Relaxed point defects in BaZnO2 (P3121)

Each is one defect in a periodic cell, named by the atoms that it adds and removes. Nearby atoms may have rearranged, and its site needn't be the most stable one. Unless it was free, the lattice is the bulk crystal's, which may come from another functional.

Zn in place of one O atom (Ba18O35Zn19, charge +2), loosely relaxed in r2SCAN:
72
Lattice="8.8193 5.0918 0 0 10.1836 0 0 0 13.4599" pbc="T T T"
O 0.771 4.488 0.829
O 3.694 9.608 0.759
Zn 2.32 1.75 0.914
O 6.748 4.513 0.874
Ba 1.875 6.923 1.102
Ba 7.695 6.946 1.117
Ba 5.231 11.801 1.298
O 4.559 6.594 1.365
O 7.753 11.835 1.405
Zn 5.366 5.072 2.244
Zn 8.314 10.233 2.287
Zn 2.58 10.131 2.351
O 4.599 3.519 3.055
O 1.707 8.66 3.144
O 7.475 8.726 3.08
Ba 4.864 8.265 3.444
Ba 7.88 13.637 3.444
Ba 2.001 3.548 3.526
O 6.655 5.809 3.608
O 0.78 5.781 3.682
O 3.944 10.746 3.653
Zn 1.717 7.206 4.543
Zn 7.635 7.218 4.47
Zn 4.69 12.296 4.513
O 0.547 2.144 5.243
O 3.423 7.151 5.408
O 6.4 12.42 5.37
Ba 2.1 10.182 5.612
Ba 7.823 10.19 5.635
Ba 5.051 5.056 5.678
O 3.434 2.932 5.867
O 6.381 7.96 5.871
O 0.517 8.071 5.909
Zn 1.687 2.925 6.679
Zn 4.67 8.022 6.749
Zn 7.639 13.169 6.783
O 0.788 4.362 7.577
O 3.846 9.534 7.579
O 6.677 4.374 7.703
Ba 1.929 6.776 7.815
Ba 7.76 6.813 7.857
Ba 4.895 11.964 7.881
O 1.585 1.403 8.022
O 4.58 6.558 8.139
O 7.529 11.675 8.15
Zn 2.462 10.112 8.882
Zn 8.309 10.143 8.973
Zn 5.348 5.071 9.068
O 1.667 8.6 9.787
O 7.453 8.658 9.817
Ba 1.905 3.226 9.87
O 4.488 3.592 9.966
Ba 4.833 8.388 10.069
Ba 7.798 13.531 10.092
O 3.718 10.87 10.327
O 0.838 5.58 10.411
O 6.662 5.728 10.458
Zn 1.742 7.071 11.16
Zn 7.536 7.252 11.225
Zn 4.601 12.261 11.285
O 0.495 2.126 12.005
O 3.41 7.249 12.081
Ba 1.987 10.019 12.103
O 6.265 12.45 12.187
Ba 7.765 10.321 12.255
Ba 4.937 5.052 12.399
O 0.447 7.94 12.475
O 6.363 8.105 12.636
O 3.277 2.7 12.92
Zn 1.47 3.448 12.961
Zn 4.621 8.083 13.458
Zn 7.663 13.302 13.451

Zn in place of one O atom (Ba18O35Zn19, charge +4), relaxed in r2SCAN:
72
Lattice="8.8193 5.0918 0 0 10.1836 0 0 0 13.4599" pbc="T T T"
Zn 7.609 13.183 0.054
O 3.534 9.707 0.566
O 6.771 4.513 0.875
O 0.872 4.256 1.078
Ba 1.888 6.808 1.157
Ba 7.593 7.092 1.159
Ba 5.131 12.037 1.393
O 4.65 6.776 1.458
O 7.682 11.746 1.451
Zn 5.39 5.181 2.282
Zn 2.681 9.982 2.273
Zn 8.333 10.235 2.39
O 4.541 3.697 3.115
O 1.685 8.674 3.092
O 7.502 8.729 3.186
Ba 7.876 13.648 3.446
Ba 1.94 3.442 3.499
O 3.75 10.963 3.493
O 6.673 5.843 3.644
Ba 4.937 8.365 3.601
O 0.869 5.774 3.707
Zn 4.643 12.404 4.496
Zn 1.741 7.212 4.574
Zn 7.649 7.206 4.552
O 6.36 12.376 5.299
O 0.536 2.095 5.363
O 3.426 7.294 5.477
Ba 2.09 10.183 5.647
Ba 5.014 5.131 5.702
Ba 7.881 10.182 5.652
O 3.414 2.958 5.857
O 6.365 7.971 5.925
O 0.502 8.092 5.893
Zn 1.707 2.956 6.737
Zn 7.595 13.142 6.702
Zn 4.703 8.062 6.881
O 0.838 4.399 7.624
O 6.709 4.354 7.683
O 3.81 9.549 7.714
Ba 1.937 6.814 7.848
Ba 4.808 11.992 7.763
Ba 7.848 6.803 7.86
O 7.419 11.56 7.983
O 1.697 1.536 8.192
O 4.635 6.583 8.261
Zn 8.26 10.11 8.921
Zn 2.397 10.143 8.958
Zn 5.53 5.114 9.091
O 1.545 8.666 9.819
O 7.369 8.656 9.761
O 4.579 3.629 9.888
Ba 7.702 13.16 9.947
Ba 1.923 3.442 10.01
Ba 4.749 8.459 10.128
O 0.7 5.79 10.318
O 7.022 5.597 10.571
O 3.541 10.881 10.662
Zn 4.748 12.406 11.141
Zn 1.718 7.164 11.216
Zn 7.446 7.386 11.215
Ba 0.703 10.184 11.753
O 3.401 7.058 12.091
O 0.371 2.509 12.154
O 6.309 12.31 12.183
Ba 5.051 5.061 12.378
Ba 7.952 10.244 12.4
Zn 3.53 10.787 12.534
O 0.447 7.834 12.623
O 6.244 8.163 12.602
O 3.447 2.592 12.848
Zn 1.744 3.172 13.337
Zn 4.511 8.026 13.404

Zn in place of one O atom (Ba18O35Zn19, charge -2), relaxed in r2SCAN:
72
Lattice="8.8193 5.0918 0 0 10.1836 0 0 0 13.4599" pbc="T T T"
Zn 1.701 2.972 0.308
O 0.771 4.688 0.643
O 3.887 9.554 0.703
O 6.683 4.469 0.803
Ba 7.528 6.957 0.822
Ba 1.954 6.896 1.055
Ba 4.863 11.938 1.158
O 4.638 6.548 1.283
O 7.497 11.797 1.389
Zn 1.206 1.394 2.128
Zn 8.302 10.196 2.133
Zn 2.642 9.851 2.22
Zn 5.467 5.064 2.258
O 7.408 8.756 2.998
O 4.599 3.586 3.116
O 2.202 8.283 3.236
Ba 8.042 13.59 3.313
Ba 4.96 8.146 3.553
O 4.033 10.691 3.624
Ba 2.079 3.806 3.676
O 6.657 5.802 3.673
O 0.611 5.877 3.652
Zn 8.299 6.993 3.79
Zn 4.754 12.254 4.441
Zn 1.735 7.087 4.657
O 6.453 12.458 5.296
O 0.412 2.393 5.49
Ba 7.753 10.038 5.525
Ba 2.063 10.326 5.45
O 3.368 6.832 5.593
Ba 5.162 5.009 5.658
O 3.465 2.839 5.882
O 0.548 8.197 5.885
O 6.194 8.075 5.997
Zn 7.646 13.13 6.727
Zn 1.762 3.026 6.811
Zn 4.518 7.987 6.819
O 3.606 9.529 7.532
O 0.843 4.529 7.551
O 6.756 4.404 7.678
Ba 7.778 6.881 7.695
Ba 1.875 6.878 7.883
Ba 4.844 11.908 7.865
O 7.465 11.683 8.102
O 1.603 1.6 8.196
O 4.505 6.59 8.274
Zn 2.37 10.206 8.947
Zn 8.323 10.172 8.907
Zn 5.386 5.082 9.02
O 7.487 8.651 9.707
O 4.518 3.549 9.799
O 1.587 8.722 9.861
Ba 4.821 8.441 10.095
Ba 7.788 13.52 10.086
Ba 1.871 3.36 10.198
O 0.762 5.779 10.338
O 3.747 10.833 10.325
O 6.669 5.685 10.436
Zn 7.588 7.224 11.089
Zn 1.686 7.23 11.203
Zn 4.601 12.288 11.225
O 3.403 7.178 12.033
O 0.4 2.17 12.093
O 6.324 12.399 12.056
Ba 4.901 5.023 12.338
Ba 2.002 10.248 12.34
Ba 7.859 10.248 12.266
O 6.274 8.148 12.373
O 3.328 2.923 12.567
O 0.465 8.057 12.553
Zn 4.643 8.032 13.379
Zn 7.592 13.194 13.445

Zn in place of one O atom (Ba18O35Zn19, charge -4), loosely relaxed in r2SCAN:
72
Lattice="8.8193 5.0918 0 0 10.1836 0 0 0 13.4599" pbc="T T T"
Zn 1.564 2.743 0.268
O 6.394 4.398 0.507
Zn 8.334 14.209 0.491
Ba 7.339 7.102 0.825
O 1.019 4.602 0.867
O 4.076 9.634 0.868
Ba 5.253 12.06 0.894
O 4.562 6.55 1.222
Ba 1.908 7.078 1.174
O 7.788 11.878 1.513
Zn 0.962 0.797 1.847
Zn 5.439 5.005 2.132
Zn 8.404 10.214 2.241
Zn 3.013 10.178 2.474
O 4.68 3.468 3.049
O 7.513 8.687 2.981
Ba 2.045 3.45 3.341
O 2.26 8.392 3.353
Ba 8.006 13.547 3.544
O 6.535 5.737 3.618
Ba 4.995 8.032 3.576
Zn 8.313 6.776 3.695
O 0.751 5.711 3.793
O 4.386 10.473 3.976
Zn 4.802 12.24 4.425
Zn 1.798 7.052 4.66
O 0.386 2.336 5.373
O 6.429 12.451 5.446
Ba 7.735 9.95 5.495
Ba 2.102 10.277 5.463
Ba 5.114 4.966 5.645
O 3.393 6.839 5.668
O 3.438 2.868 5.796
O 0.545 8.157 5.949
O 6.226 7.95 6
Zn 1.714 3.048 6.656
Zn 4.56 7.981 6.845
Zn 7.667 13.113 6.853
O 0.801 4.499 7.517
O 3.682 9.538 7.549
Ba 7.802 6.811 7.644
O 6.693 4.412 7.694
Ba 4.802 11.963 7.826
Ba 1.887 6.846 7.902
O 1.604 1.555 8.007
O 7.432 11.701 8.224
O 4.483 6.673 8.373
Zn 2.295 10.168 8.855
Zn 8.332 10.191 8.947
Zn 5.365 5.135 9.038
O 7.538 8.581 9.58
O 1.403 8.741 9.737
O 4.433 3.607 9.768
Ba 1.796 3.236 10.089
Ba 4.903 8.645 10.058
O 3.539 10.917 10.216
O 0.892 5.732 10.335
Ba 7.612 13.531 10.302
O 6.537 5.73 10.535
Zn 1.638 7.34 11.137
Zn 7.507 7.284 11.094
Zn 4.502 12.3 11.148
O 6.202 11.932 11.813
O 0.35 2.222 12.019
O 3.355 7.481 11.988
Ba 4.586 5.111 12.271
O 6.268 8.365 12.304
Ba 2.117 10.24 12.369
Ba 8.098 10.4 12.415
O 3.26 2.848 12.539
O 0.365 8.037 12.471
Zn 4.641 8.143 13.354

Zn in place of one O atom (Ba18O35Zn19, charge +3, atomic moments summing to 0.5 μB), relaxed in r2SCAN:
72
Lattice="8.8193 5.0918 0 0 10.1836 0 0 0 13.4599" pbc="T T T"
Zn 7.597 13.144 0.047
O 3.678 9.679 0.643
O 6.774 4.485 0.868
O 0.881 4.267 1.056
Ba 1.914 6.823 1.164
Ba 7.63 7.057 1.193
O 4.648 6.718 1.433
Ba 5.123 12.017 1.436
O 7.688 11.743 1.467
Zn 2.413 10.228 2.181
Zn 5.411 5.162 2.29
Zn 8.357 10.22 2.383
O 4.529 3.705 3.135
O 1.812 8.662 3.109
O 7.438 8.754 3.172
Ba 7.943 13.663 3.415
Ba 1.936 3.387 3.47
Ba 4.808 8.433 3.508
O 3.725 10.964 3.517
O 6.709 5.816 3.641
O 0.882 5.752 3.714
Zn 7.595 7.249 4.542
Zn 4.642 12.388 4.499
Zn 1.755 7.211 4.56
O 6.375 12.408 5.279
O 0.495 2.112 5.378
O 3.433 7.294 5.483
Ba 2.089 10.196 5.618
Ba 7.877 10.2 5.633
Ba 5.016 5.146 5.66
O 3.416 2.96 5.872
O 6.357 8.007 5.931
O 0.508 8.099 5.885
Zn 1.7 2.967 6.732
Zn 7.596 13.165 6.688
Zn 4.697 8.069 6.872
O 0.838 4.415 7.617
O 6.698 4.367 7.668
O 3.8 9.555 7.722
Ba 1.931 6.827 7.84
Ba 7.837 6.814 7.848
Ba 4.812 11.999 7.764
O 7.425 11.573 7.974
O 1.696 1.554 8.203
O 4.627 6.588 8.271
Zn 8.262 10.114 8.912
Zn 2.384 10.153 8.968
Zn 5.523 5.113 9.089
O 7.364 8.659 9.75
O 1.532 8.67 9.822
O 4.6 3.602 9.888
Ba 1.933 3.45 10.027
Ba 7.695 13.162 9.956
Ba 4.751 8.469 10.138
O 0.703 5.792 10.308
O 7.017 5.586 10.562
O 3.501 10.859 10.719
Zn 1.723 7.165 11.214
Zn 7.454 7.374 11.201
Zn 4.728 12.378 11.165
Ba 0.706 10.185 11.8
O 0.396 2.525 12.103
O 3.414 7.061 12.078
O 6.326 12.272 12.163
Ba 5.051 5.052 12.396
Ba 7.986 10.21 12.417
O 0.446 7.808 12.62
O 6.275 8.12 12.6
Zn 3.527 10.765 12.614
O 3.484 2.599 12.846
Zn 1.741 3.04 13.412
Zn 4.54 8.023 13.41

Zn in place of one O atom (Ba18O35Zn19, charge +1, atomic moments summing to 0.6 μB), relaxed in r2SCAN:
72
Lattice="8.8193 5.0918 0 0 10.1836 0 0 0 13.4599" pbc="T T T"
Zn 1.813 2.059 0.817
O 6.732 4.392 0.906
O 3.708 9.509 0.851
O 0.992 3.957 1.146
Ba 1.911 6.908 1.136
Ba 7.603 6.913 1.163
Ba 5.063 11.82 1.243
O 7.733 11.612 1.27
O 4.598 6.579 1.367
Zn 2.37 10.309 2.194
Zn 5.362 5.056 2.266
Zn 8.376 10.109 2.257
O 4.608 3.536 3.121
O 1.695 8.715 3.108
O 7.384 8.726 3.115
Ba 7.855 13.538 3.35
Ba 4.754 8.379 3.394
Ba 2.036 3.524 3.613
O 6.701 5.743 3.626
O 0.778 5.803 3.638
O 3.777 10.837 3.607
Zn 1.701 7.238 4.516
Zn 7.581 7.225 4.475
Zn 4.668 12.261 4.53
O 0.491 2.158 5.307
O 6.397 12.38 5.32
O 3.413 7.155 5.374
Ba 2.046 10.196 5.583
Ba 7.835 10.172 5.611
Ba 5.05 5.067 5.653
O 3.45 2.919 5.932
O 6.359 7.966 5.888
O 0.497 8.061 5.897
Zn 1.689 2.915 6.723
Zn 4.643 8.029 6.734
Zn 7.598 13.141 6.736
O 0.803 4.392 7.556
O 3.814 9.539 7.552
O 6.669 4.353 7.687
Ba 1.928 6.802 7.834
Ba 7.769 6.792 7.849
Ba 4.865 11.972 7.922
O 1.585 1.419 8.07
O 4.598 6.565 8.148
O 7.459 11.636 8.08
Zn 2.473 10.118 8.909
Zn 8.273 10.135 8.917
Zn 5.379 5.067 9.07
O 1.686 8.623 9.812
O 7.581 8.6 9.847
Ba 1.857 3.293 9.912
O 4.46 3.636 9.979
Ba 4.913 8.394 10.069
Ba 7.855 13.465 10.078
O 0.741 5.76 10.265
O 3.78 10.862 10.321
O 6.768 5.715 10.435
Zn 1.764 7.057 11.208
Zn 7.692 7.183 11.287
Zn 4.578 12.301 11.312
O 3.468 7.303 12.037
O 6.325 12.394 12.104
O 0.586 2.264 12.248
Ba 2.083 10.061 12.177
Ba 7.809 10.24 12.246
Ba 5.005 5.077 12.374
O 0.511 7.961 12.54
O 6.371 8.034 12.595
Zn 1.826 3.982 12.827
O 3.342 2.687 12.944
Zn 4.644 8.082 13.45
Zn 7.651 13.193 13.431

Zn in place of one O atom (Ba18O35Zn19, charge -1, atomic moments summing to 0.6 μB), loosely relaxed in r2SCAN:
72
Lattice="8.8193 5.0918 0 0 10.1836 0 0 0 13.4599" pbc="T T T"
Zn 1.695 2.89 0.23
O 0.818 4.577 0.744
O 3.846 9.597 0.673
O 6.692 4.477 0.83
Ba 7.47 6.994 0.827
Ba 1.945 6.862 1.069
Ba 4.905 11.964 1.114
O 4.639 6.594 1.306
O 7.53 11.77 1.373
Zn 1.162 1.333 2.141
Zn 8.3 10.196 2.172
Zn 5.434 5.083 2.267
Zn 2.786 9.884 2.263
O 7.481 8.692 3.006
O 4.574 3.578 3.083
O 2.01 8.408 3.175
Ba 7.978 13.583 3.337
Ba 2.045 3.747 3.615
O 0.66 5.866 3.645
Ba 5.01 8.158 3.59
O 4.033 10.69 3.613
O 6.604 5.8 3.71
Zn 8.257 6.923 3.845
Zn 4.743 12.27 4.43
Zn 1.734 7.139 4.617
O 6.44 12.436 5.296
O 0.416 2.371 5.473
O 3.389 6.93 5.516
Ba 2.051 10.319 5.488
Ba 7.804 10.052 5.561
Ba 5.103 5.003 5.695
O 3.449 2.84 5.847
O 0.533 8.187 5.877
O 6.214 8.12 6.001
Zn 7.634 13.141 6.724
Zn 1.76 3.022 6.797
Zn 4.537 8.01 6.816
O 3.605 9.525 7.542
O 0.867 4.526 7.559
O 6.743 4.403 7.677
Ba 7.775 6.872 7.694
Ba 1.877 6.897 7.871
Ba 4.848 11.907 7.853
O 7.475 11.68 8.092
O 1.604 1.589 8.177
O 4.506 6.571 8.229
Zn 2.371 10.205 8.947
Zn 8.331 10.177 8.912
Zn 5.389 5.086 9.029
O 7.506 8.65 9.715
O 4.532 3.55 9.814
O 1.58 8.727 9.869
Ba 4.834 8.436 10.078
Ba 7.779 13.515 10.082
Ba 1.887 3.357 10.163
O 0.765 5.779 10.347
O 3.755 10.828 10.322
O 6.664 5.698 10.45
Zn 7.584 7.237 11.101
Zn 1.69 7.229 11.203
Zn 4.624 12.276 11.217
O 3.404 7.181 12.035
O 0.401 2.182 12.112
O 6.338 12.396 12.078
Ba 4.896 5.024 12.335
Ba 2.003 10.228 12.283
Ba 7.901 10.244 12.297
O 6.262 8.182 12.387
O 3.341 2.893 12.574
O 0.493 8.046 12.594
Zn 4.614 8.053 13.369
Zn 7.609 13.213 13.45

Zn in place of one O atom (Ba18O35Zn19, charge -3, atomic moments summing to 0.6 μB), loosely relaxed in r2SCAN:
72
Lattice="8.8193 5.0918 0 0 10.1836 0 0 0 13.4599" pbc="T T T"
Zn 1.634 2.714 0.237
Zn 8.318 14.129 0.484
O 6.398 4.403 0.555
Ba 7.354 7.114 0.822
O 4.011 9.691 0.766
O 1.003 4.499 0.885
Ba 5.252 12.06 0.901
Ba 1.908 7.007 1.166
O 4.581 6.616 1.25
O 7.802 11.859 1.478
Zn 0.842 0.656 1.903
Zn 5.415 5.044 2.156
Zn 8.402 10.208 2.244
Zn 2.997 10.16 2.368
O 7.568 8.66 3.004
O 4.644 3.508 3.051
O 2.208 8.475 3.273
Ba 2.02 3.472 3.373
Ba 7.929 13.526 3.533
Ba 5.027 8.099 3.584
O 0.809 5.748 3.738
O 6.501 5.757 3.663
Zn 8.288 6.744 3.754
O 4.278 10.578 3.821
Zn 4.797 12.278 4.429
Zn 1.798 7.126 4.62
O 0.407 2.326 5.386
Ba 7.826 9.983 5.536
Ba 2.096 10.28 5.456
O 6.422 12.406 5.45
O 3.411 6.943 5.601
Ba 5.048 4.995 5.671
O 3.438 2.857 5.8
O 0.523 8.151 5.911
O 6.243 8.053 6.014
Zn 1.73 3.04 6.69
Zn 4.571 8.019 6.848
Zn 7.654 13.116 6.849
O 0.833 4.508 7.535
O 3.653 9.552 7.543
O 6.68 4.406 7.689
Ba 7.788 6.815 7.661
Ba 4.815 11.952 7.837
Ba 1.886 6.867 7.887
O 1.584 1.554 8.029
O 7.456 11.694 8.216
O 4.496 6.658 8.322
Zn 2.29 10.169 8.866
Zn 5.355 5.126 9.041
Zn 8.35 10.188 8.963
O 7.567 8.583 9.636
O 4.431 3.603 9.788
O 1.432 8.725 9.764
Ba 1.794 3.226 10.102
Ba 4.911 8.622 10.059
O 3.564 10.893 10.215
O 0.898 5.712 10.349
Ba 7.635 13.519 10.297
O 6.555 5.734 10.516
Zn 1.671 7.297 11.14
Zn 7.52 7.276 11.128
Zn 4.513 12.276 11.148
O 6.219 11.958 11.827
O 3.377 7.442 12
O 0.366 2.173 12.079
Ba 4.628 5.107 12.269
O 6.273 8.35 12.338
Ba 2.093 10.189 12.316
Ba 8.082 10.398 12.415
O 3.279 2.849 12.549
O 0.386 7.995 12.481
Zn 4.639 8.149 13.367
